MgZnPb2P4O16 (C2/m)

MgZnPb2P4O16 was modelled from MgSnP2O8 (C2/m; itself a constructed crystal) by replacing 50% of the Mg by Zn in an ordered pattern, then replacing Sn by Pb.

r2SCAN: meta-GGA DFT (VASP), gave the structure
HSE06: hybrid DFT (VASP), at the r2SCAN geometry
PBEsol: plane-wave DFT (GPAW), relaxed for itself

Computing times, on virtual CPUs of a shared Intel Xeon server
Method | k-points | One run
r2SCAN (VASP) | 4×3×4 | not given
r2SCAN (GPAW) | 4×3×4 | 43 min on 8 CPUs
PBEsol (GPAW) | 4×3×4 | 5.8 min on 8 CPUs
mBJ (VASP) | 4×3×4 | not given
mBEEF (VASP) | 4×3×4 | not given
HSE06 (VASP) | 3×2×3 | not given
One run is the wall time to compute the 24-atom cell from scratch, at fixed geometry with those k-points, plus any analysis of its bands, orbitals and charges, which differs between methods. Semilocal runs correct the energies, forces and stresses of HSE06 (VASP) for a coarse k-mesh, and a single run's time leaves them out.

Spin-orbit coupling is left out of the properties listed below, though the crystal holds Pb. The formation energy's elemental references include orthorhombic P. The HSE06 k-mesh is coarse, which can put its gap about 0.05 eV off.

data_MgZnPb2P4O16
_symmetry_space_group_name_H-M 'C2/m'
_symmetry_Int_Tables_number 12
_cell_length_a 15.467
_cell_length_b 5.342
_cell_length_c 7.997
_cell_angle_alpha 90
_cell_angle_beta 119.85
_cell_angle_gamma 90
loop_
_atom_site_label
_atom_site_fract_x
_atom_site_fract_y
_atom_site_fract_z
O1 0.0323 0 0.7962
O2 0.5369 0 0.2992
O3 0.7758 0 0.0373
O4 0.2726 0 0.535
O5 0.1264 0.2634 0.1602
O6 0.3784 0.2615 0.3403
Zn1 0 0 0
Mg1 0 0.5 0.5
P1 0.1225 0 0.7746
P2 0.6258 0 0.2752
Pb1 0.2512 0 0.251

Band gap (eV): r2SCAN gives 1.58, HSE06 gives 2.69, PBEsol gives 1.17
Formation energy (eV/atom): r2SCAN gives −2.116, PBEsol gives −1.915
Volume per atom (Å³): r2SCAN gives 11.94, PBEsol gives 12.05
Harmonic-mean electron mass (m_e): r2SCAN gives 0.629, PBEsol gives 0.557

In r2SCAN the gap is indirect; the valence edge is mainly O p; the conduction edge is mainly O p and Pb s.

At 0 K, the machine-learned potential SevenNet-0 finds no imaginary vibration in a supercell of 48 atoms.